Relaxed structures from a DFT study of these cases:
- a Si dangling bond (backed by two Ge and one Si) with As in place of the Si near the interface of HfO2/SiO2 on Si0.75Ge0.25(001) strained to Si
- a Si dangling bond (backed by two Ge and one Si) near the interface of HfO2/SiO2 on Si0.75Ge0.25(001) strained to Si

They can include metastable forms and reference structures, such as a clean host or a free molecule. Learned potentials proposed many of the starting structures, and made any amorphous part.

A periodic cell (AsGe22H3Hf33O130Si99), relaxed in HSE06:
288
Lattice="10.8885 0 0 0 10.8885 0 1.0626 -0.3853 38.1647" pbc="T T T"
O 2.837 2.763 0.12
As 9.181 3.603 0.231
Si 4.043 3.857 0.243
O 8.325 8.12 0.168
Si 9.482 9.26 0.218
Si 1.593 1.74 0.346
Si 2.005 7.066 0.296
Si 4.075 9.388 0.29
Si 7.22 6.963 0.419
Si 7.528 1.833 0.533
Si 0.251 8.132 1.508
Si 8.519 0.046 1.64
Ge 2.83 0.051 1.562
Si 5.676 2.781 1.625
Si 3.064 5.509 1.642
Ge 5.59 8.167 1.64
Ge 10.899 2.75 1.745
Ge 8.31 5.325 1.73
Si 4.298 1.371 2.946
Si 9.813 6.764 2.946
Ge 1.526 4.212 2.972
Si 1.517 9.516 2.981
Ge 7.012 9.615 2.969
Si 4.328 6.801 3.119
Si 9.749 1.286 3.182
Si 6.906 4.08 3.151
Ge 2.91 2.732 4.338
Ge 8.395 8.141 4.328
Si 5.609 0.038 4.379
Si 8.337 2.706 4.433
Si 0.196 5.501 4.437
Si 2.907 8.196 4.375
Si 5.643 5.472 4.519
Si 0.254 10.841 4.469
Si 1.582 1.364 5.8
Si 6.969 1.361 5.756
Si 4.241 4.1 5.771
Si 9.727 4.09 5.778
Si 1.561 6.848 5.753
Si 7.036 6.828 5.822
Si 4.28 9.545 5.769
Si 9.733 9.506 5.758
Ge 8.351 -0.009 7.127
Ge 5.596 2.713 7.135
Si 2.961 0.041 7.16
Si 0.203 2.728 7.154
Ge 2.898 5.476 7.156
Si 8.403 5.468 7.165
Ge 11.061 8.142 7.162
Si 5.652 8.192 7.162
Si 9.73 1.363 8.515
Si 1.534 4.099 8.542
Ge 6.987 4.116 8.53
Si 4.311 6.815 8.536
Ge 1.561 9.565 8.533
Si 4.284 1.367 8.583
Si 9.716 6.793 8.594
Si 7.002 9.531 8.557
Si 5.684 0.024 9.925
Si 11.028 -0.002 9.901
Ge 8.348 2.693 9.936
Si 2.939 2.79 9.893
Si 11.088 5.442 9.941
Si 5.623 5.465 9.935
Ge 2.955 8.172 9.945
Si 8.353 8.179 9.935
Si 1.543 1.391 11.12
Si 4.3 4.111 11.347
Si 9.693 4.108 11.273
Si 1.554 6.801 11.317
Si 6.975 6.825 11.275
Si 9.688 9.539 11.341
Si 4.367 9.557 11.279
Si 6.992 1.338 11.389
Ge 2.95 0.104 12.495
Ge 11.046 2.652 12.534
Si 5.65 2.727 12.749
Si 2.972 5.534 12.692
Ge 8.323 5.471 12.679
Ge 5.676 8.184 12.739
Si 11.087 8.175 12.667
Si 8.329 -0.031 12.786
Ge 1.556 4.069 13.868
Si 1.637 9.588 13.86
Si 4.278 1.327 14.064
Si 9.757 1.311 14.055
Si 6.973 4.098 14.144
Si 9.732 6.845 14.063
Si 4.231 6.906 14.179
Ge 7.029 9.515 14.337
Si 2.631 2.498 15.218
Si 10.902 5.204 15.212
Si 0.539 0.17 15.281
Si 8.695 2.961 15.305
Si 3.251 8.766 15.335
Si 5.837 5.752 15.44
Si 5.046 10.411 15.379
Si 8.248 7.826 15.62
O 1.558 1.371 15.712
O 9.798 4.096 15.767
O 7.059 6.744 15.871
H 0.772 5.808 16.326
O 8.16 2.196 16.647
O 3.047 3.292 16.569
O 11.189 10.245 16.69
H 5.283 -0.051 16.788
O 2.474 8.655 16.808
O 5.127 5.393 16.863
O 8.896 8.062 17.115
Si 1.276 9.366 17.663
Si 7.858 2.711 18.149
Si 2.583 3.378 18.113
O 6.468 3.533 18.056
O 1.065 3.982 18.23
O 10.042 5.913 18.166
Si 5.313 4.641 18.27
Si 9.791 7.5 18.355
O 11.22 8.254 18.36
O 9.221 3.474 18.627
O 2.662 1.905 18.742
O 3.822 4.212 18.774
Si 10.499 4.488 18.804
O 1.958 10.267 18.821
O 7.472 1.492 19.112
O 5.941 5.561 19.446
Si 2.053 0.753 19.675
O 9.022 7.749 19.788
O 11.437 1.253 20.047
O 6.657 10.075 20.132
Si 7.524 0.546 20.406
O 10.708 4.711 20.377
O 9.114 0.25 20.615
O 2.915 0.575 21.023
Si 6.374 5.184 20.963
Si 10.381 1.023 21.219
O 7.813 4.529 21.247
Si 9.193 7.983 21.386
Hf 5.991 8.794 21.456
O 5.267 4.163 21.596
O 6.368 6.656 21.662
O 7.056 1.212 21.791
O 3.239 5.762 21.834
O 10.351 8.941 21.782
Hf 9.703 4.457 21.989
O 4.148 8.229 22.044
O 10.026 2.407 22.06
O 9.308 6.569 22.228
O 7.844 8.553 22.198
O 2.845 3.149 22.333
O 1.553 7.708 22.316
Si 3.878 4.372 22.358
O 11.038 0.275 22.498
Si 3.012 7.191 22.537
O 5.411 10.255 22.738
Hf 3.127 1.037 22.933
O 11.269 4.802 23.312
Hf 0.695 9.236 23.296
O 2.591 9.961 23.445
Hf 7.569 6.632 23.486
Hf 6.572 0.848 23.683
O 4.882 1.933 23.734
O 1.579 1.82 23.882
O 3.833 4.602 24.012
O 6.463 5.007 23.99
Hf 10.431 1.543 24.114
O 8.847 4.863 24.108
O 8.399 1.982 24.164
O 3.344 7.212 24.208
O 5.874 7.605 24.21
Hf 1.837 3.83 24.339
Hf 4.439 9.194 24.29
O 11.455 7.828 24.825
Hf 10.417 6.031 24.892
O 8.72 7.436 24.944
O 10.637 10.612 24.899
O 6.215 10.155 25.054
O 3.707 0.329 25.233
Hf 7.491 3.606 25.18
Hf 5.036 5.916 25.155
O 10.999 3.062 25.423
O 1.369 5.483 25.617
O 6.567 1.677 25.686
Hf 4.53 2.185 25.868
O 2.707 3.005 26.054
O 5.577 4.005 26.096
Hf 2.15 7.314 26.174
O 3.703 8.772 26.189
O 6.693 6.265 26.495
O 3.748 6.024 26.672
O 8.606 9.764 26.682
O 9.781 5.994 26.769
Hf 6.823 -0.247 26.915
Hf 8.297 7.577 26.945
O 1.455 0.77 27.024
O 1.277 9.118 27.037
Hf 10.524 10.425 26.954
O 7.98 3.75 27.075
Hf 3.017 10.467 27.076
O 9.927 1.453 27.208
Hf 0.934 2.708 27.324
O 4.689 0.896 27.51
O 6.503 8.822 27.726
Hf 6.508 4.916 28.064
O 1.937 6.896 28.23
O 9.972 7.929 28.183
O 7.257 1.137 28.342
O 10.382 3.911 28.366
Hf 8.869 2.494 28.545
O 2.239 3.78 28.483
O 4.906 3.68 28.637
Hf 3.376 5.465 28.656
O 8.022 6.171 28.712
Hf 9.954 5.854 28.91
O 5.214 6.397 29.011
O 2.77 9.712 29.038
O 10.619 10.323 29.033
Hf 0.829 8.506 29.14
Hf 5.593 1.878 29.366
O 0.917 1.864 29.525
O 7.297 3.461 29.575
Hf 5.77 8.334 29.558
O 5.402 10.482 29.812
O 3.728 1.505 30.06
O 11.061 6.932 30.274
O 9.263 1.86 30.431
Hf 2.354 2.966 30.366
O 2.89 5.101 30.538
O 7.38 8.226 30.544
Hf 10.889 0.479 30.747
Hf 3.606 10.363 30.687
O 9.545 4.633 30.93
O 0.9 9.351 31.047
O 4.415 8.482 31.063
O 5.857 2.482 31.41
Hf 7.93 3.231 31.566
O 1.946 0.838 31.762
O 1.069 3.678 31.833
Si 10.588 4.483 32.144
Si 7.718 8.405 32.111
O 3.518 3.383 32.222
O 7.072 4.912 32.249
Hf 11.163 7.857 32.306
O 9.884 0.092 32.447
O 2.403 7.208 32.422
O 9.175 7.837 32.362
O 7.474 9.945 32.509
Hf 2.522 5.181 32.62
Si 4.832 2.589 32.678
O 7.822 1.7 32.802
O 11.249 5.806 32.777
O 6.511 7.582 32.919
O 3.21 9.834 32.866
O 4.248 1.111 33.041
Si 8.42 0.244 33.105
O 4.736 5.947 33.109
Hf 4.059 7.948 33.127
Si 2.74 0.468 33.153
O 9.79 3.581 33.262
Si 6.384 5.933 33.256
O 5.43 3.294 34.02
O 11.188 8.705 34.1
O 1.913 0.786 34.464
O 2.443 5.193 34.58
O 8.278 0.068 34.73
O 7.196 5.835 34.666
Si 9.994 3.431 34.926
O 3.421 7.601 34.981
O 11.513 2.876 35.277
O 8.784 2.507 35.422
O 9.263 7.456 35.415
O 3.489 2.515 35.505
Si 5.112 2.772 35.547
O 9.642 4.908 35.458
Si 10.759 8.124 35.532
Si 1.957 1.941 35.61
Si 8.491 6.051 35.632
Si 2.445 6.44 35.601
Si 7.815 1.242 35.737
O 6.201 1.55 35.682
O 11.831 6.972 35.888
O 5.438 3.761 36.803
O 10.81 9.189 36.789
O 1.883 1.219 37.055
O 2.851 5.866 37.07
O 7.865 5.983 37.126
O 8.14 0.81 37.25
H 5.792 9.583 37.254
O 4.016 7.918 37.979
